Relaxed structures: Cd0.0625Mg0.9375Se/InP on InP(110)

Each layer is strained to the substrate's lattice, and an alloy is one quasirandom cell.

A superlattice of the two layers (Cd2In32Mg30P32Se32), relaxed in r2SCAN:
128
Lattice="8.3226 0 0 0 11.77 0 0 0 33.6297" pbc="T T T"
Cd 0 0.07 1.01
Mg 4.161 0.016 1.079
Se 2.081 4.385 1.114
Se 6.242 4.385 1.114
Mg 0 5.898 1.074
Mg 4.161 5.899 1.071
Se 2.123 10.231 1.118
Se 6.2 10.231 1.118
Se 4.161 1.419 3.227
Mg 2.089 2.91 3.226
Mg 6.234 2.91 3.226
Se 0 7.296 3.227
Se 4.161 7.292 3.225
Mg 2.082 8.772 3.226
Mg 6.241 8.772 3.226
Se 0 1.46 3.276
Se 2.086 4.375 5.325
Se 6.237 4.375 5.326
Mg 0 5.849 5.336
Mg 4.161 5.854 5.334
Se 2.084 10.243 5.325
Se 6.239 10.243 5.325
Mg 0 11.718 5.327
Mg 4.161 11.736 5.335
Se 4.161 1.424 7.442
Se 0 1.469 7.383
Mg 2.092 2.924 7.434
Mg 6.231 2.924 7.434
Se 0 7.305 7.444
Se 4.161 7.295 7.443
Mg 2.085 8.782 7.427
Mg 6.238 8.782 7.427
Se 2.081 4.365 9.551
Se 6.242 4.365 9.551
Mg 0 5.852 9.555
Mg 4.161 5.852 9.558
Se 2.138 10.201 9.551
Se 6.184 10.201 9.551
Cd 0 11.748 9.562
Mg 4.161 11.751 9.556
Se 4.161 1.426 11.668
Se 0 1.472 11.741
Mg 2.092 2.926 11.668
Mg 6.23 2.926 11.668
Se 0 7.3 11.67
Se 4.161 7.288 11.679
Mg 2.085 8.776 11.67
Mg 6.237 8.776 11.67
Se 2.083 4.368 13.779
Se 6.24 4.368 13.779
Mg 0 5.842 13.776
Mg 4.161 5.843 13.787
Se 2.083 10.243 13.765
Se 6.24 10.243 13.765
Mg 0 11.716 13.79
Mg 4.161 11.728 13.769
Se 0 1.441 15.883
Se 4.161 1.442 15.87
Mg 2.079 2.951 15.917
Mg 6.243 2.951 15.917
Se 0 7.331 15.874
Se 4.161 7.335 15.88
Mg 2.08 8.842 15.915
Mg 6.243 8.842 15.915
P 2.081 4.41 17.952
P 6.242 4.41 17.952
P 2.08 10.296 17.953
P 6.242 10.296 17.953
In 0 5.835 18.11
In 4.161 5.835 18.111
In 0 11.72 18.116
In 4.161 11.72 18.109
P 0 1.531 20.097
P 4.161 1.53 20.095
In 2.081 3.007 20.071
In 6.242 3.007 20.071
P 0 7.415 20.095
P 4.161 7.415 20.095
In 2.081 8.891 20.069
In 6.242 8.891 20.069
In 0 0.05 22.176
In 4.161 0.051 22.177
P 2.081 4.461 22.17
P 6.242 4.461 22.17
In 0 5.936 22.177
In 4.161 5.936 22.176
P 2.081 10.345 22.17
P 6.242 10.345 22.17
P 0 1.522 24.257
P 4.161 1.521 24.262
In 2.081 2.994 24.256
In 6.242 2.994 24.256
P 0 7.405 24.262
P 4.161 7.405 24.26
In 2.081 8.878 24.257
In 6.242 8.878 24.257
In 0 0.051 26.339
In 4.161 0.052 26.348
P 2.081 4.463 26.343
P 6.242 4.463 26.343
In 0 5.938 26.349
In 4.161 5.937 26.345
P 2.08 10.349 26.343
P 6.242 10.349 26.343
P 0 1.517 28.424
P 4.161 1.516 28.438
In 2.081 2.992 28.425
In 6.242 2.992 28.425
P 0 7.405 28.437
P 4.161 7.409 28.428
In 2.08 8.882 28.429
In 6.242 8.882 28.429
In 0 0.052 30.514
In 4.161 0.064 30.541
P 2.083 4.479 30.501
P 6.24 4.479 30.501
In 0 5.953 30.539
In 4.161 5.954 30.524
P 2.083 10.354 30.518
P 6.24 10.354 30.518
In 2.102 2.916 32.496
In 6.221 2.916 32.496
In 2.085 8.77 32.504
In 6.238 8.77 32.503
P 0 1.519 32.588
P 4.161 7.338 32.649
P 4.161 1.466 32.663
P 0 7.35 32.661
